Relaxed structures: amorphous Al66La23Si11 oxide

A learned potential made each cell by melting and quenching, and set its density. DFT then relaxed only the atoms.

A cell of the glass (Al21La7O48Si3), relaxed in r2SCAN:
79
Lattice="10.1279 0 0 0 10.1279 0 0 0 10.1279" pbc="T T T"
La 3.024 9.059 0.119
O 6.051 3.276 0.588
O 9.082 7.102 0.599
La 3.668 2.782 1.021
O 3.893 5.297 1.188
Al 7.635 6.415 1.232
O 0.073 1.025 1.366
O 0.919 5.632 1.456
O 4.506 8.019 1.632
Al 5.793 9.371 1.601
O 7.263 0.338 1.768
O 4.39 0.518 1.885
O 8.103 4.966 2.062
O 1.441 8.393 2.1
La 9.256 9.011 2.149
O 7.121 7.808 2.194
La 7.634 2.496 2.326
Al 4.272 6.516 2.447
Al 9.769 4.997 2.56
Al 1.418 6.809 2.749
O 2.271 1.785 2.85
Al 0.564 1.778 2.978
O 9.94 3.33 2.97
Al 3.682 0.961 3.493
O 5.615 6.214 3.502
O 2.884 6.388 3.67
O 10.085 6.371 3.691
O 4.695 2.407 3.806
O 9.589 0.797 3.895
Al 6.743 7.747 3.989
O 5.501 8.951 4.018
O 6.902 1.341 4.538
O 8.242 8.72 4.499
O 6.68 3.879 4.672
Si 5.859 2.503 4.926
O 3.352 0.172 5.045
Al 8.27 0.314 4.977
Al 5.923 5.401 4.985
Al 2.971 6.355 5.507
Al 4.648 9.155 5.482
O 6.956 6.685 5.581
O 4.4 5.24 5.956
La 9.412 7.001 5.991
O 3.38 7.996 6.009
O 1.513 5.74 6.278
O 5.279 2.572 6.458
Al 2.252 9.634 6.464
O 8.503 0.911 6.594
O 1.504 1.202 6.681
O 0.672 8.816 6.67
O 5.724 9.508 6.823
Al 10.01 1.526 7.099
Al 4.291 3.873 7.153
O 10.06 3.265 7.429
O 2.648 3.428 7.406
Al 1.293 4.626 7.653
O 8.492 8.159 7.887
O 3.034 10.031 8.027
Al 2.677 1.682 8.08
La 6.152 7.669 8.214
La 6.229 1.027 8.34
Al 10.018 8.903 8.288
O 7.232 3.844 8.412
O 9.76 5.482 8.506
Al 8.96 3.942 8.625
O 4.793 4.677 8.717
O 9.881 0.566 8.809
O 4.242 2.032 8.973
O 4 7.309 9.072
O 1.96 5.339 9.182
O 0.946 8.045 9.385
Si 6.212 4.383 9.561
Al 3.576 5.768 9.638
O 1.727 1.975 9.667
O 5.855 9.397 9.827
Al 0.433 6.397 9.92
Si 0.179 1.634 10.013
O 9.247 2.866 9.996
O 6.615 5.874 10.033

A cell of the glass (Al21La7O50Si4), relaxed in r2SCAN:
82
Lattice="10.2685 0 0 0 10.2685 0 0 0 10.2685" pbc="T T T"
Al 8.502 4.368 0.013
La 4.895 6.913 0.115
O 4.016 9.313 0.388
O 5.746 1.168 0.472
O 8.749 0.468 0.646
O 7.395 3.132 0.571
O 6.517 8.892 0.705
O 8.676 5.762 1.053
Si 5.336 9.97 1.055
La 1.952 10.233 1.099
O 0.173 1.959 1.604
La 5.102 3.263 1.74
O 1.769 4.451 1.728
O 0.524 7.935 1.66
O 2.978 1.996 1.998
O 6.378 6.005 2.241
O 3.896 6.676 2.156
Al 8.977 1.206 2.338
Al 1.497 2.845 2.432
Si 7.992 6.264 2.436
O 8.207 7.851 2.656
O 5.015 10.071 2.685
Al 9.749 8.51 3.017
La 1.921 6.353 3.238
O 9.838 10.229 3.237
O 7.754 1.997 3.319
O 2.443 9.352 3.326
Al 5.161 6.394 3.516
O 8.618 5.504 3.738
Si 3.977 9.474 3.821
O 4.502 4.762 3.923
O 0.857 2.654 4.056
O 4.509 7.987 4.307
O 0.174 7.886 4.51
Al 7.219 2.4 4.908
O 6.221 6.225 5.122
O 3.825 0.149 5.156
La 1.082 0.436 5.17
O 5.429 2.459 5.155
O 1.602 5.115 5.26
Al 8.129 5.461 5.418
Al 0.629 3.643 5.498
Al 5.339 4.399 5.454
O 7.103 4.044 5.777
Al 9.798 7.997 6.137
Al 4.825 1.18 6.225
O 8.181 1.838 6.257
O 9.43 4.273 6.262
O 9.187 9.594 6.424
O 6.171 10.262 6.413
O 1.293 2.416 6.598
O 8.519 6.843 6.608
La 5.476 7.994 6.577
Al 7.85 0.297 7.03
O 4.507 4.687 7.011
O 0.992 7.775 7.105
Al 8.151 3.349 7.426
La 2.268 5.57 7.391
O 2.117 10.212 7.373
O 3.962 1.957 7.638
O 3.4 7.803 7.927
Si 2.014 8.73 7.996
Al 2.165 1.916 8.062
O 6.413 2.801 8.219
Al 4.77 3.51 8.373
Al 8.063 6.672 8.373
O 6.421 7.208 8.523
O 8.175 4.942 8.616
O 7.408 0.067 8.739
O 8.779 2.211 8.756
O 2.37 3.696 8.862
O 1.262 1.341 9.485
O 8.955 7.872 9.482
O 1.387 8.744 9.501
Al 7.13 1.808 9.582
O 1.245 6.089 9.677
Al 9.992 1.966 10.04
O 4.756 4.38 9.979
O 10.138 3.753 10.149
Al 7.973 9.335 10.063
Al 1.451 4.439 10.234
Al 0.332 7.488 10.215

A cell of the glass (Al20La8O48Si3), relaxed in r2SCAN:
79
Lattice="10.1859 0 0 0 10.1859 0 0 0 10.1859" pbc="T T T"
Al 1.159 3.167 0.016
Al 6.694 2.918 0.212
O 0.125 9.818 0.403
O 4.927 4.175 0.468
O 3.709 6.799 0.54
O 5.452 1.685 0.552
Al 5.199 5.862 0.552
O 0.664 6.721 0.633
O 7.924 8.264 0.818
Al 9.358 1.062 0.939
Al 3.711 8.574 0.972
Al 3.579 3.303 1.195
O 2.123 4.397 1.244
Al 0.528 8.393 1.325
O 0.201 2.44 1.383
Al 2.239 6.201 1.507
O 7.142 3.558 1.827
O 2.188 8.314 1.791
O 5.913 6.239 2.153
O 8.349 0.34 2.296
O 4.739 8.834 2.343
Si 8.258 8.883 2.285
O 3.799 2.518 2.729
O 9.738 8.374 2.778
Al 6.886 4.934 2.887
La 10.069 3.918 3.139
La 6.116 1.845 3.219
Al 5.723 7.682 3.213
O 2.437 6.156 3.282
O 8.424 5.568 3.373
O 7.279 8.376 3.443
O 1.842 0.336 3.606
Al 2.782 1.798 3.991
La 2.9 8.672 4.123
O 5.98 4.259 4.199
O 8.318 2.547 4.315
O 1.306 2.676 4.457
O 5.017 7.531 4.795
La 9.999 0.58 4.902
O 4.168 1.105 4.927
Al 2.374 5.396 4.862
O 0.636 5.167 5.203
La 8.997 6.87 5.165
O 3.413 4.097 5.462
O 0.864 8.221 5.51
Al 7.815 3.348 5.824
Al 5.139 4.237 5.752
O 8.418 9.132 5.848
O 6.088 2.693 6.162
O 2.743 6.526 6.193
O 7.894 5.067 6.385
Al 5.003 1.267 6.484
O 1.183 0.979 6.611
O 6.014 10.012 6.614
Si 1.742 7.672 6.76
O 9.108 2.795 6.862
La 1.239 3.304 6.863
O 5.492 5.327 7.111
La 4.937 7.598 7.088
O 2.857 8.795 7.142
Si 7.534 9.631 7.1
O 8.315 0.567 7.882
O 4.066 1.47 7.926
Al 7.114 5.16 8.038
O 0.841 7.341 8.055
O 7.209 8.333 8.059
Al 8.679 2.184 8.506
La 1.529 0.082 8.603
O 7.285 3.589 8.827
O 8.663 6.16 8.916
O 0.288 2.086 8.998
O 0.936 4.545 9.029
Al 0.222 6.11 9.183
O 6.222 6.36 9.411
Al 7.621 7.453 9.516
Al 4.198 1.211 9.64
O 3.679 9.719 9.881
O 8.105 1.775 10.177
O 2.771 2.24 10.165

A cell of the glass (Al21La7O50Si4), relaxed in r2SCAN:
82
Lattice="10.2685 0 0 0 10.2685 0 0 0 10.2685" pbc="T T T"
O 1.79 7.886 0.141
Al 4.025 1.004 0.247
Al 1.864 6.005 0.152
O 9.585 10.265 0.162
Al 8.211 9.251 0.365
O 2.447 0.25 0.646
Al 4.26 4 0.627
O 3.374 5.538 0.953
La 6.291 6.756 1.045
O 0.028 3.637 1.584
O 0.704 6.136 1.615
O 5.08 0.835 1.662
Al 1.009 7.862 1.837
La 0.766 1.151 1.866
O 7.452 9.264 2.087
O 3.939 3.496 2.269
O 4.691 8.364 2.443
O 10.195 9.074 2.503
Al 5.772 9.741 2.514
Al 9.9 5.079 2.667
O 5.889 5.611 3.029
O 8.719 6.418 3.104
O 2.205 7.687 3.115
O 8.95 1.15 3.231
La 3.493 5.634 3.334
Al 8.743 9.687 3.295
Al 3.325 8.961 3.522
O 2.539 0.295 3.628
O 8.475 4.038 3.559
La 4.312 1.942 3.829
Al 7.41 5.457 3.878
O 0.718 5.07 4.186
O 5.51 10.125 4.233
Al 8.984 2.538 4.278
O 0.51 2.542 4.624
O 2.915 3.708 4.941
O 8.584 9.28 4.984
Si 1.308 3.888 5.145
O 3.657 8.482 5.284
La 9.672 7.136 5.356
O 7.356 6.189 5.467
O 5.622 2.878 5.635
O 8.253 2.478 5.833
O 1.129 8.723 5.896
Al 5.018 9.855 5.953
La 1.45 0.682 6.122
O 2.089 6.326 6.186
O 3.79 0.883 6.291
Si 2.458 7.891 6.28
Si 6.839 2.242 6.508
O 6.631 0.578 6.624
Al 8.137 9.782 6.653
O 1.167 3.921 6.779
Al 6.537 6.79 6.906
O 4.977 5.829 7.113
O 5.62 8.521 7.075
La 4.103 3.497 7.345
O 8.115 8.097 7.284
O 9.357 0.473 7.425
O 10.115 6.467 7.682
Al 1.23 5.412 7.755
O 2.953 8.136 7.832
O 6.561 3.014 7.942
O 7.355 5.888 8.306
Al 4.021 6.736 8.272
O 1.439 0.046 8.411
Al 8.716 7.008 8.58
O 2.761 5.605 8.705
Al 5.534 9.053 8.821
Al 10.166 0.701 8.948
Al 7.062 4.297 9.061
O 4.169 10.054 9.223
Al 2.469 9.335 9.443
O 5.041 7.471 9.474
O 0.707 4.861 9.555
O 0.274 2.274 9.655
O 6.873 9.654 9.655
O 3.908 2.646 9.801
O 8.5 3.994 9.936
Si 10.038 3.692 10.225
O 5.776 4.629 10.224
O 8.508 7.546 10.237

A cell of the glass (Al21La7O48Si3), relaxed in r2SCAN:
79
Lattice="10.1279 0 0 0 10.1279 0 0 0 10.1279" pbc="T T T"
O 8.913 3.464 0.03
La 6.342 3.725 0.083
O 4.078 3.621 0.236
O 8.991 0.675 0.285
O 6.354 9.884 0.353
La 2.751 5.722 0.469
Al 10.017 9.358 0.529
O 4.809 6.942 0.679
La 9.103 6.014 1.188
La 2.632 1.237 1.316
Al 9.035 2.315 1.419
O 7.167 2.14 1.72
O 1.21 6.679 1.686
O 6.607 5.218 1.855
Al 6.41 0.505 2.001
O 7.411 7.608 2.048
Al 5.857 6.84 2.1
O 0.409 1.633 2.194
O 9.827 8.761 2.229
O 4.738 0.325 2.487
O 9.205 3.851 2.496
O 2.441 9.093 2.596
O 2.167 4.4 2.918
Al 1.148 7.937 2.923
Al 8.304 8.595 3.156
O 4.722 3.507 3.271
O 7.426 10.087 3.338
Al 0.449 4.484 3.449
Al 3.948 9.209 3.434
O 4.929 7.633 3.518
O 2.594 1.974 3.697
O 9.854 6.035 3.709
Si 3.232 3.495 3.829
La 6.927 3.848 3.841
Al 0.838 1.746 3.915
O 0.464 3.279 4.726
O 1.134 7.882 4.704
O 0.359 0.402 4.842
O 8.557 8.098 4.818
O 3.374 9.641 5.12
O 8.108 2.401 5.295
O 6.338 5.822 5.268
Al 9.797 6.828 5.32
Al 5.216 7.145 5.263
O 3.224 4.001 5.382
Al 1.558 9.408 5.49
La 8.096 0.148 5.749
Al 9.384 3.401 6.024
O 8.729 5.055 6.007
O 3.836 6.52 6.101
O 5.674 8.562 6.213
O 5.713 1.146 6.263
Si 2.941 5.23 6.402
O 1.364 5.656 6.379
Al 4.543 9.898 6.434
Al 7.155 5.34 6.754
O 9.745 7.276 7.127
O 1.265 9.531 7.158
O 6.302 3.84 7.261
Si 5.819 2.282 7.439
O 9.883 2.848 7.533
Al 0.96 6.415 7.935
O 3.165 4.743 7.958
O 4.341 2.208 8.066
O 7.7 9.301 8.119
O 3.872 9.555 8.07
O 7.233 6.481 8.165
Al 8.535 7.748 8.256
Al 2.167 9.109 8.523
O 6.883 1.777 8.586
Al 3.23 3.242 8.842
O 2.229 7.348 8.752
La 5.465 8.152 8.942
Al 0.163 3.513 9.037
O 0.484 5.288 9.209
Al 7.584 0.404 9.403
O 1.709 2.794 9.59
O 9.313 7.958 9.8
O 1.521 9.749 10.064

A cell of the glass (Al21La7O50Si4), relaxed in r2SCAN:
82
Lattice="10.2685 0 0 0 10.2685 0 0 0 10.2685" pbc="T T T"
O 9.088 6.98 0.143
O 8.437 4.161 0.229
O 6.13 7.878 0.178
O 8.187 1.297 0.309
Al 7.138 2.809 0.331
Si 9.789 1.008 0.464
O 5.217 2.351 0.66
O 2.713 4.423 0.653
O 9.967 9.789 1.08
La 1.973 8.76 1.233
Al 4.525 0.8 1.339
O 0.329 2.084 1.371
La 0.341 4.871 1.373
La 7.719 9.039 1.383
O 5.913 5.384 1.593
O 2.909 1.083 2.036
O 1.642 6.622 2.073
O 5.966 0.368 2.271
O 7.148 3.019 2.276
O 3.824 8.532 2.627
Al 1.455 1.763 2.735
Si 6.836 4.609 2.739
La 3.682 6.191 3.082
O 8.181 5.367 3.218
O 8.356 0.256 3.307
Al 7.005 1.407 3.266
O 1.318 3.457 3.357
O 5.77 4.546 4.003
O 0.891 0.64 4.071
Al 3.785 8.889 4.372
O 9.879 8.281 4.516
Al 9.577 10.095 4.481
O 2.311 7.838 4.566
O 6.656 1.97 4.874
Si 1.573 3.771 4.95
O 4.958 7.74 4.93
O 2.853 4.841 4.998
O 3.613 0.065 5.347
Al 6.09 3.5 5.382
Si 0.974 7.963 5.429
O 2.1 2.435 5.645
La 8.635 6.11 5.568
Al 1.978 0.66 5.668
O 0.284 4.378 5.741
O 8.996 0.275 6.09
O 1.125 9.342 6.268
O 0.641 6.767 6.439
O 7.294 4.231 6.494
Al 3.742 4.831 6.527
O 7.281 7.922 6.478
Al 5.522 7.579 6.569
O 4.842 3.408 6.676
O 5.109 5.879 6.906
Al 8.049 9.384 7.125
La 8.467 2.267 7.435
O 1.939 0.773 7.521
Al 0.691 5.085 7.579
La 4.675 0.863 7.653
O 2.528 5.044 7.729
O 6.968 0.353 7.767
O 4.828 8.644 7.822
Al 5.995 4.497 7.961
O 9.303 5.822 8.017
Al 0.751 9.732 8.049
O 9.402 8.818 8.147
O 0.379 3.391 8.195
Al 1.517 2.139 8.542
O 6.699 3.012 8.81
O 6.75 5.805 8.976
Al 10.217 7.38 9.032
O 3.134 2.316 9.119
O 0.205 0.978 9.214
O 1.359 8.547 9.201
O 4.635 4.701 9.344
O 1.06 5.946 9.421
Al 2.823 5.577 9.465
Al 8.364 5.612 9.514
Al 4.72 8.476 9.561
O 3.839 6.971 10.061
O 4.199 9.999 10.203
Al 3.936 3.333 10.253
Al 5.557 6.123 10.261
